Relaxed surfaces of Sc2SeBSi (R3m)

Miller indices refer to the conventional cell with roughly a = 3.5 Å, c = 21.6 Å. A slab's termination, or an adsorbate's site, needn't be the most stable one. Unless it was free, the lattice is the bulk crystal's, which may come from another functional.

A (01-15) slab (6 B, 12 Sc, 6 Se and 6 Si atoms), relaxed in PBEsol with the first 10 atoms held:
30
Lattice="3.5256 0 0 1.7628 8.7849 0 0 0 28.0414" pbc="T T F"
B 1.763 8.286 12.428
Sc 1.763 1.411 12.537
Se 3.526 3.471 12.752
Sc 1.763 5.501 12.946
Si 3.526 7.51 13.125
B 3.526 6.517 14.917
Sc 1.763 8.427 15.025
Se 1.763 1.703 15.241
Sc 3.526 3.733 15.435
Si 1.763 5.741 15.614
Se 3.526 7.088 7.521
B 3.526 3.285 7.698
Sc 1.763 4.98 7.703
Si 1.763 2.297 7.949
Sc 3.526 0.278 8.035
B 1.763 1.304 9.922
Sc 3.526 3.16 10.091
Se 1.763 5.265 10.28
Sc 3.526 7.29 10.39
Si 3.526 0.502 10.631
B 1.763 4.736 17.411
Sc 3.526 6.623 17.58
Se 1.763 8.679 17.72
Sc 1.763 1.95 17.899
Si 3.526 3.945 18.087
B 3.526 2.897 19.837
Sc 1.763 4.861 19.921
Sc 3.526 0.147 20.28
Se 3.526 6.86 20.48
Si 1.763 2.18 20.661

A (0001) slab (4 B, 8 Sc, 4 Se and 4 Si atoms), relaxed in PBEsol with the first 6 atoms held:
20
Lattice="3.5256 0 0 0 6.1066 0 0 0 29.2219" pbc="T T F"
Sc 1.763 1.018 12.807
Sc 0 4.071 12.807
Se 0 2.036 14.611
Se 1.763 5.089 14.611
Sc 0 0 16.378
Sc 1.763 3.053 16.378
Se 0 6.011 7.459
Sc 1.763 0.884 9.146
Sc 0 4.2 9.263
Si 0 2.036 10.884
Si 1.763 5.094 11.014
B 0 0.001 11.18
B 1.763 3.061 11.167
Si 1.763 1.005 18.086
Si 0 4.078 18.19
B 0 2.025 18.284
B 1.763 5.094 18.332
Sc 1.763 2.927 19.936
Sc 0 0.112 19.994
Se 1.763 1.068 21.708

A (01-18) slab (12 B, 24 Sc, 12 Se and 12 Si atoms), relaxed in PBEsol with the first 22 atoms held:
60
Lattice="7.0512 0 0 0 10.8431 0 0 0 26.9986" pbc="T T F"
Se 0 6.252 11.483
Se 3.526 6.252 11.483
Sc 1.763 8.183 12.138
Sc 5.288 8.183 12.138
B 1.763 0.169 12.272
B 5.288 0.169 12.272
Sc 0 2.003 12.817
Sc 3.526 2.003 12.817
Si 0 10.097 12.773
Si 3.526 10.097 12.773
Se 1.763 3.959 13.499
Se 5.288 3.959 13.499
Sc 0 5.89 14.154
Sc 3.526 5.89 14.154
B 0 8.719 14.289
B 3.526 8.719 14.289
Si 1.763 7.804 14.789
Si 5.288 7.804 14.789
Sc 1.763 10.553 14.833
Sc 5.288 10.553 14.833
Se 0 1.666 15.516
Se 3.526 1.666 15.516
Se 0 0.31 7.251
Sc 1.651 2.023 8.204
Sc 5.4 2.023 8.204
Si 3.526 3.888 8.546
B 1.769 4.921 8.55
B 5.282 4.921 8.55
Si 0 3.979 8.619
Sc 0 6.607 8.931
Sc 3.526 6.565 8.924
Se 1.785 8.607 9.3
Se 5.267 8.607 9.3
Sc 0 10.487 9.99
Sc 3.526 10.426 10.155
B 0 2.507 10.276
B 3.526 2.494 10.262
Si 1.765 1.538 10.75
Si 5.287 1.538 10.75
Sc 1.778 4.26 10.855
Sc 5.273 4.26 10.855
Sc 1.786 3.616 16.132
Sc 5.265 3.616 16.132
B 1.756 6.408 16.289
B 5.296 6.408 16.289
Si 0 5.482 16.729
Si 3.526 5.553 16.843
Sc 3.526 8.318 16.812
Sc 0 8.24 16.951
Se 1.778 10.145 17.716
Se 5.273 10.145 17.716
Sc 0 1.286 18.039
Sc 3.526 1.297 18.038
B 0 4.044 18.177
B 3.526 4.056 18.219
Sc 1.659 5.888 18.759
Sc 5.392 5.888 18.759
Si 1.758 3.178 18.872
Si 5.293 3.178 18.872
Se 0 7.592 19.721

A (1 1 -2 12) slab (9 B, 18 Sc, 9 Se and 9 Si atoms), relaxed in PBEsol with the first 15 atoms held:
45
Lattice="6.1066 0 0 2.0355 10.0498 0 0 0 25.1091" pbc="T T F"
Si 3.053 8.987 11.218
Sc 6.107 1.492 11.259
Se 1.018 4.014 11.269
Sc 2.036 6.51 11.253
B 7.124 9.15 11.379
Sc 3.053 0.255 12.515
Se 4.071 2.777 12.525
Sc 5.089 5.273 12.509
Si 6.107 7.75 12.474
B 4.071 7.913 12.635
Si 3.053 6.514 13.73
Se 1.018 1.541 13.781
Sc 2.036 4.036 13.765
Sc 2.036 9.068 13.772
B 7.124 6.677 13.891
Se 4.029 7.851 7.279
Si 4.057 2.725 7.42
Sc 2.994 0.245 7.62
Sc 3.012 5.224 7.735
B 2.082 2.995 7.901
Si 0.959 1.456 8.572
Se 7.066 6.536 8.604
Sc 6.172 3.983 8.803
Sc 2.104 8.965 8.782
B 5.046 1.626 8.911
Sc 5.079 7.763 9.922
Si 4.081 0.177 9.97
Se 4.085 5.261 10.045
B 2.024 0.37 10.097
Sc 3.053 2.695 10.085
Sc 5.072 2.853 14.946
Si 6.089 5.273 14.945
Se 4.051 0.275 14.966
B 4.043 5.368 15.129
Sc 5.073 7.808 15.087
Sc 2.021 1.56 16.232
Sc 1.953 6.637 16.224
B 0.936 4.09 16.299
Si 2.986 4.087 16.438
Se 3.087 9.087 16.463
B 4.076 2.618 17.234
Sc 5.006 0.27 17.305
Sc 5.166 5.3 17.386
Si 6.05 2.745 17.536
Se 6.13 7.739 17.767
